Relaxed structures: Im-3m K(100) on Amm2 BaTiO3(100)

5 cells of K(100) on 9 of BaTiO3(100), with [012] along [011]; the film is strained by +1.7% and +1.4% in the plane and −1.6% along its normal. The learned potential PET-MAD placed the film on the substrate, for up to three pairs of terminations. DFT then relaxed up to 6 Å on each side of the interface, with the rest of the substrate held and the rest of the film rigid, and the same atoms of each slab alone.

The interface (Ba45K25O135Ti45), relaxed in r2SCAN+rVV10:
250
Lattice="12.0402 0 0 0.0317 12.0401 0 0 0 43.2" pbc="T T F"
O 2.067 2.065 7.034
O 6.081 2.065 7.034
O 10.094 2.065 7.034
O 2.078 6.078 7.034
O 6.092 6.078 7.034
O 10.105 6.078 7.034
O 2.089 10.091 7.034
O 6.102 10.091 7.034
O 10.115 10.091 7.034
Ba 0.015 4.011 7.081
Ba 4.028 4.011 7.081
Ba 8.042 4.011 7.081
Ba 0.026 8.024 7.081
Ba 4.039 8.024 7.081
Ba 8.052 8.024 7.081
Ba 0.036 12.038 7.081
Ba 4.05 12.038 7.081
Ba 8.063 12.038 7.081
O 2.048 0.068 8.94
O 6.061 0.068 8.94
O 10.075 0.068 8.94
O 0.071 2.046 8.94
Ti 1.984 1.973 8.926
O 4.084 2.046 8.94
Ti 5.997 1.973 8.926
O 8.098 2.046 8.94
Ti 10.011 1.973 8.926
O 2.058 4.082 8.94
O 6.072 4.082 8.94
O 10.085 4.082 8.94
Ti 1.995 5.987 8.926
Ti 6.008 5.987 8.926
Ti 10.021 5.987 8.926
O 0.082 6.06 8.94
O 4.095 6.06 8.94
O 8.108 6.06 8.94
O 2.069 8.095 8.94
O 6.082 8.095 8.94
O 10.096 8.095 8.94
Ti 2.005 10 8.926
Ti 6.019 10 8.926
Ti 10.032 10 8.926
O 0.092 10.073 8.94
O 4.105 10.073 8.94
O 8.119 10.073 8.94
Ba 0.006 0.003 10.977
Ba 4.019 0.003 10.977
Ba 8.033 0.003 10.977
O 2.067 2.062 10.969
O 6.08 2.062 10.969
O 10.093 2.062 10.969
Ba 0.017 4.017 10.977
Ba 4.03 4.017 10.977
Ba 8.043 4.017 10.977
O 2.077 6.075 10.969
O 6.09 6.075 10.969
O 10.104 6.075 10.969
Ba 0.027 8.03 10.977
Ba 4.041 8.03 10.977
Ba 8.054 8.03 10.977
O 2.088 10.089 10.969
O 6.101 10.089 10.969
O 10.114 10.089 10.969
O 2.056 0.081 12.939
O 6.069 0.081 12.939
O 10.082 0.081 12.939
Ti 1.97 1.965 12.939
Ti 5.984 1.965 12.939
Ti 9.997 1.965 12.939
O 0.087 2.055 12.939
O 4.1 2.055 12.939
O 8.114 2.055 12.939
O 2.066 4.095 12.939
O 6.08 4.095 12.939
O 10.093 4.095 12.939
Ti 1.981 5.979 12.939
Ti 5.994 5.979 12.939
Ti 10.008 5.979 12.939
O 0.097 6.069 12.939
O 4.111 6.069 12.939
O 8.124 6.069 12.939
O 2.077 8.108 12.939
O 6.09 8.108 12.939
O 10.104 8.108 12.939
Ti 1.992 9.992 12.939
Ti 6.005 9.992 12.939
Ti 10.018 9.992 12.939
O 0.108 10.082 12.939
O 4.121 10.082 12.939
O 8.135 10.082 12.939
Ba 0.005 0.005 14.925
Ba 4.019 0.005 14.925
Ba 8.032 0.005 14.925
O 2.067 2.062 14.925
O 6.08 2.062 14.925
O 10.094 2.062 14.925
Ba 0.016 4.019 14.925
Ba 4.029 4.019 14.925
Ba 8.043 4.019 14.925
O 2.078 6.075 14.925
O 6.091 6.075 14.925
O 10.104 6.075 14.925
Ba 0.026 8.032 14.925
Ba 4.04 8.032 14.925
Ba 8.053 8.032 14.925
O 2.088 10.088 14.925
O 6.102 10.088 14.925
O 10.115 10.088 14.925
O 2.056 0.081 16.91
O 6.069 0.081 16.91
O 10.082 0.081 16.91
Ti 1.97 1.965 16.91
Ti 5.984 1.965 16.91
Ti 9.997 1.965 16.91
O 0.087 2.055 16.91
O 4.1 2.055 16.91
O 8.114 2.055 16.91
O 2.066 4.095 16.91
O 6.08 4.095 16.91
O 10.093 4.095 16.91
Ti 1.981 5.979 16.91
Ti 5.994 5.979 16.91
Ti 10.008 5.979 16.91
O 0.097 6.069 16.91
O 4.111 6.069 16.91
O 8.124 6.069 16.91
O 2.077 8.108 16.91
O 6.09 8.108 16.91
O 10.104 8.108 16.91
Ti 1.992 9.992 16.91
Ti 6.005 9.992 16.91
Ti 10.018 9.992 16.91
O 0.108 10.082 16.91
O 4.121 10.082 16.91
O 8.135 10.082 16.91
Ba 0.005 0.005 18.896
Ba 4.019 0.005 18.896
Ba 8.032 0.005 18.896
O 2.067 2.062 18.896
O 6.08 2.062 18.896
O 10.094 2.062 18.896
Ba 0.016 4.019 18.896
Ba 4.029 4.019 18.896
Ba 8.043 4.019 18.896
O 2.078 6.075 18.896
O 6.091 6.075 18.896
O 10.104 6.075 18.896
Ba 0.026 8.032 18.896
Ba 4.04 8.032 18.896
Ba 8.053 8.032 18.896
O 2.088 10.088 18.896
O 6.102 10.088 18.896
O 10.115 10.088 18.896
Ti 2.031 2.026 20.805
Ti 6.046 2.025 20.805
Ti 10.058 2.028 20.805
Ti 2.042 6.039 20.804
Ti 6.056 6.04 20.804
Ti 10.068 6.039 20.806
Ti 2.054 10.053 20.806
Ti 6.066 10.053 20.806
Ti 10.079 10.053 20.809
O 2.047 0.049 20.919
O 6.06 0.049 20.919
O 10.073 0.049 20.92
O 0.054 2.046 20.919
O 4.068 2.046 20.919
O 8.08 2.046 20.919
O 2.058 4.061 20.917
O 6.071 4.061 20.919
O 10.084 4.061 20.917
O 0.065 6.059 20.919
O 4.079 6.059 20.917
O 8.091 6.059 20.918
O 2.068 8.074 20.919
O 6.081 8.075 20.919
O 10.094 8.073 20.92
O 0.076 10.073 20.919
O 4.089 10.073 20.917
O 8.101 10.073 20.92
Ba 0.031 0.029 22.867
Ba 4.047 0.033 22.872
Ba 8.063 0.031 22.869
Ba 0.043 4.046 22.871
Ba 4.059 4.044 22.863
Ba 8.07 4.044 22.869
Ba 0.052 8.06 22.865
Ba 4.07 8.06 22.869
Ba 8.083 8.061 22.869
O 2.055 2.05 22.956
O 6.065 2.047 22.961
O 10.078 2.054 22.956
O 2.068 6.055 22.95
O 6.075 6.057 22.955
O 10.086 6.053 22.958
O 2.081 10.074 22.955
O 6.08 10.076 22.958
O 10.101 10.072 22.959
Ti 2.041 2.035 24.748
Ti 10.065 2.035 24.748
Ti 2.055 6.042 24.741
Ti 6.066 6.041 24.746
Ti 2.069 10.059 24.748
Ti 6.05 2.03 24.753
Ti 10.072 6.04 24.752
Ti 6.076 10.063 24.751
Ti 10.086 10.055 24.758
O 2.058 0.056 25.016
O 6.059 0.056 25.028
O 10.079 0.062 25.007
O 0.062 2.059 25.02
O 4.071 2.051 25.03
O 8.083 2.055 25.025
O 2.065 4.064 25.026
O 6.073 4.065 25.029
O 10.087 4.063 25.035
O 0.074 6.053 25.009
O 4.082 6.059 25.025
O 8.086 6.055 25.019
O 2.083 8.071 25.01
O 6.079 8.076 25.02
O 10.094 8.071 25.01
O 0.086 10.073 25.008
O 4.09 10.079 25.034
O 8.095 10.078 25.009
K 0.088 8.029 26.73
K 0.06 0.049 26.75
K 8.07 0.056 26.794
K 8.076 4.045 26.84
K 0.052 4.067 26.846
K 4.057 4.058 26.786
K 4.084 8.064 26.816
K 8.062 8.053 26.788
K 4.042 0.038 26.86
K 10.552 9.727 29.728
K 11.786 1.251 31.055
K 4.568 3.659 31.055
K 9.391 6.067 31.055
K 2.173 8.475 31.055
K 6.995 10.883 31.055
K 3.356 0.041 33.66
K 8.178 2.449 33.66
K 0.961 4.857 33.66
K 5.783 7.266 33.66
K 10.605 9.674 33.66
K 11.787 1.25 36.266
K 4.57 3.658 36.266
K 9.392 6.066 36.266
K 2.174 8.474 36.266
K 6.997 10.882 36.266

The strained slab of Im-3m K(100) alone (K25), relaxed in r2SCAN+rVV10:
25
Lattice="12.0402 0 0 0.0317 12.0401 0 0 0 24" pbc="T T F"
K 11.902 1.196 6.812
K 4.718 3.606 6.812
K 9.517 5.982 6.81
K 2.33 8.423 6.809
K 7.113 10.834 6.813
K 3.468 0.002 9.441
K 8.283 2.388 9.449
K 1.083 4.805 9.435
K 5.907 7.213 9.442
K 10.709 9.614 9.426
K 11.889 1.196 11.98
K 4.672 3.604 11.98
K 9.494 6.012 11.98
K 2.276 8.42 11.98
K 7.099 10.828 11.98
K 8.282 2.395 14.585
K 1.064 4.803 14.585
K 5.886 7.211 14.585
K 10.709 9.619 14.585
K 3.491 12.027 14.585
K 11.891 1.195 17.191
K 4.673 3.603 17.191
K 9.495 6.011 17.191
K 2.278 8.419 17.191
K 7.1 10.827 17.191

The interface (Ba45K25O135Ti45), relaxed in r2SCAN+rVV10:
250
Lattice="12.0402 0 0 0.0317 12.0401 0 0 0 44.8" pbc="T T F"
O 2.101 0.146 6.93
O 6.114 0.146 6.93
O 10.128 0.146 6.93
O 0.157 2.097 6.929
O 4.17 2.097 6.929
O 8.184 2.097 6.929
O 2.112 4.159 6.93
O 6.125 4.159 6.93
O 10.138 4.159 6.93
O 0.167 6.111 6.929
O 4.181 6.111 6.929
O 8.194 6.111 6.929
O 2.122 8.173 6.93
O 6.136 8.173 6.93
O 10.149 8.173 6.93
O 0.178 10.124 6.929
O 4.191 10.124 6.929
O 8.205 10.124 6.929
Ti 1.956 1.95 7.05
Ti 5.97 1.95 7.05
Ti 9.983 1.95 7.05
Ti 1.967 5.963 7.05
Ti 5.98 5.963 7.05
Ti 9.994 5.963 7.05
Ti 1.977 9.977 7.05
Ti 5.991 9.977 7.05
Ti 10.004 9.977 7.05
Ba 0.008 0.006 8.847
Ba 4.022 0.006 8.847
Ba 8.035 0.006 8.847
Ba 0.019 4.019 8.847
Ba 4.032 4.019 8.847
Ba 8.046 4.019 8.847
Ba 0.029 8.033 8.847
Ba 4.043 8.033 8.847
Ba 8.056 8.033 8.847
O 2.075 2.068 8.928
O 6.088 2.068 8.928
O 10.101 2.068 8.928
O 2.085 6.081 8.928
O 6.099 6.081 8.928
O 10.112 6.081 8.928
O 2.096 10.095 8.928
O 6.109 10.095 8.928
O 10.123 10.095 8.928
O 2.066 0.1 10.915
O 6.08 0.1 10.915
O 10.093 0.1 10.915
Ti 1.951 1.947 10.931
Ti 5.965 1.947 10.931
Ti 9.978 1.947 10.931
O 0.108 2.064 10.915
O 4.121 2.064 10.915
O 8.135 2.064 10.915
O 2.077 4.114 10.915
O 6.09 4.114 10.915
O 10.104 4.114 10.915
Ti 1.962 5.961 10.931
Ti 5.975 5.961 10.931
Ti 9.989 5.961 10.931
O 0.118 6.078 10.915
O 4.132 6.078 10.915
O 8.145 6.078 10.915
O 2.088 8.127 10.915
O 6.101 8.127 10.915
O 10.114 8.127 10.915
Ti 1.972 9.974 10.931
Ti 5.986 9.974 10.931
Ti 9.999 9.974 10.931
O 0.129 10.091 10.915
O 4.142 10.091 10.915
O 8.156 10.091 10.915
Ba 0.005 0.005 12.896
Ba 4.019 0.005 12.896
Ba 8.032 0.005 12.896
O 2.067 2.062 12.896
O 6.08 2.062 12.896
O 10.094 2.062 12.896
Ba 0.016 4.019 12.896
Ba 4.029 4.019 12.896
Ba 8.043 4.019 12.896
O 2.078 6.075 12.896
O 6.091 6.075 12.896
O 10.104 6.075 12.896
Ba 0.026 8.032 12.896
Ba 4.04 8.032 12.896
Ba 8.053 8.032 12.896
O 2.088 10.088 12.896
O 6.102 10.088 12.896
O 10.115 10.088 12.896
O 2.056 0.081 14.882
O 6.069 0.081 14.882
O 10.082 0.081 14.882
Ti 1.97 1.965 14.882
Ti 5.984 1.965 14.882
Ti 9.997 1.965 14.882
O 0.087 2.055 14.882
O 4.1 2.055 14.882
O 8.114 2.055 14.882
O 2.066 4.095 14.882
O 6.08 4.095 14.882
O 10.093 4.095 14.882
Ti 1.981 5.979 14.882
Ti 5.994 5.979 14.882
Ti 10.008 5.979 14.882
O 0.097 6.069 14.882
O 4.111 6.069 14.882
O 8.124 6.069 14.882
O 2.077 8.108 14.882
O 6.09 8.108 14.882
O 10.104 8.108 14.882
Ti 1.992 9.992 14.882
Ti 6.005 9.992 14.882
Ti 10.018 9.992 14.882
O 0.108 10.082 14.882
O 4.121 10.082 14.882
O 8.135 10.082 14.882
Ba 0.005 0.005 16.868
Ba 4.019 0.005 16.868
Ba 8.032 0.005 16.868
O 2.067 2.062 16.868
O 6.08 2.062 16.868
O 10.094 2.062 16.868
Ba 0.016 4.019 16.868
Ba 4.029 4.019 16.868
Ba 8.043 4.019 16.868
O 2.078 6.075 16.868
O 6.091 6.075 16.868
O 10.104 6.075 16.868
Ba 0.026 8.032 16.868
Ba 4.04 8.032 16.868
Ba 8.053 8.032 16.868
O 2.088 10.088 16.868
O 6.102 10.088 16.868
O 10.115 10.088 16.868
O 2.056 0.081 18.853
O 6.069 0.081 18.853
O 10.082 0.081 18.853
Ti 1.97 1.965 18.853
Ti 5.984 1.965 18.853
Ti 9.997 1.965 18.853
O 0.087 2.055 18.853
O 4.1 2.055 18.853
O 8.114 2.055 18.853
O 2.066 4.095 18.853
O 6.08 4.095 18.853
O 10.093 4.095 18.853
Ti 1.981 5.979 18.853
Ti 5.994 5.979 18.853
Ti 10.008 5.979 18.853
O 0.097 6.069 18.853
O 4.111 6.069 18.853
O 8.124 6.069 18.853
O 2.077 8.108 18.853
O 6.09 8.108 18.853
O 10.104 8.108 18.853
Ti 1.992 9.992 18.853
Ti 6.005 9.992 18.853
Ti 10.018 9.992 18.853
O 0.108 10.082 18.853
O 4.121 10.082 18.853
O 8.135 10.082 18.853
Ba 0.012 0.005 20.816
Ba 4.022 0.008 20.829
Ba 8.028 0.012 20.816
O 2.071 2.048 20.844
O 6.066 2.051 20.845
O 10.094 2.067 20.815
Ba 0.024 4.018 20.809
Ba 4.028 4.015 20.816
Ba 8.041 4.015 20.808
O 2.072 6.075 20.816
O 6.097 6.078 20.815
O 10.102 6.072 20.834
Ba 0.032 8.04 20.809
Ba 4.045 8.039 20.815
Ba 8.051 8.039 20.809
O 2.096 10.092 20.842
O 6.091 10.096 20.844
O 10.118 10.082 20.816
O 10.073 0.062 22.823
O 0.078 2.044 22.836
O 6.072 4.07 22.835
O 10.088 4.087 22.835
Ti 10.028 6.002 22.839
O 0.068 6.064 22.838
O 4.095 6.057 22.822
O 8.117 6.058 22.834
O 2.075 8.099 22.836
O 10.092 8.078 22.837
O 8.111 10.077 22.835
O 2.049 0.064 22.889
O 6.065 0.079 22.891
Ti 1.975 1.976 22.883
Ti 5.994 1.991 22.886
Ti 10.015 1.989 22.851
O 4.081 2.053 22.89
O 8.092 2.051 22.851
O 2.054 4.073 22.851
Ti 1.994 5.997 22.853
Ti 6.016 5.979 22.85
O 6.085 8.106 22.852
Ti 2.01 9.997 22.882
Ti 6.029 10.009 22.884
Ti 10.02 10.009 22.852
O 0.106 10.071 22.851
O 4.116 10.077 22.89
Ba 4.021 0.005 24.736
Ba 8.084 0.037 24.716
O 10.112 2.062 24.712
Ba 8.065 4.035 24.702
Ba 12.044 4.035 24.701
Ba 4 4.07 24.718
O 2.078 6.093 24.713
O 6.095 6.066 24.712
Ba 4.069 7.977 24.717
Ba 8.063 8.015 24.703
Ba 12.052 8.026 24.702
O 10.106 10.086 24.713
Ba 12.024 12.021 24.718
O 2.022 2.067 24.822
O 6.081 2.104 24.822
O 10.095 6.066 24.802
O 2.079 10.041 24.821
O 6.146 10.083 24.82
K 1.567 1.962 27.558
K 5.982 2.5 27.565
K 10.081 6.045 27.601
K 2.113 9.589 27.555
K 6.542 10.126 27.564
K 9.3 2.244 30.07
K 1.814 5.282 30.061
K 6.295 6.804 30.077
K 10.846 9.802 30.072
K 4.038 0.013 30.606
K 0.429 1.215 32.737
K 5.251 3.623 32.737
K 10.073 6.031 32.737
K 2.856 8.439 32.737
K 7.678 10.847 32.737
K 4.039 0.005 35.342
K 8.861 2.413 35.342
K 1.643 4.821 35.342
K 6.466 7.229 35.342
K 11.288 9.637 35.342
K 0.43 1.213 37.947
K 5.252 3.622 37.947
K 10.075 6.029 37.947
K 2.857 8.438 37.947
K 7.679 10.845 37.947
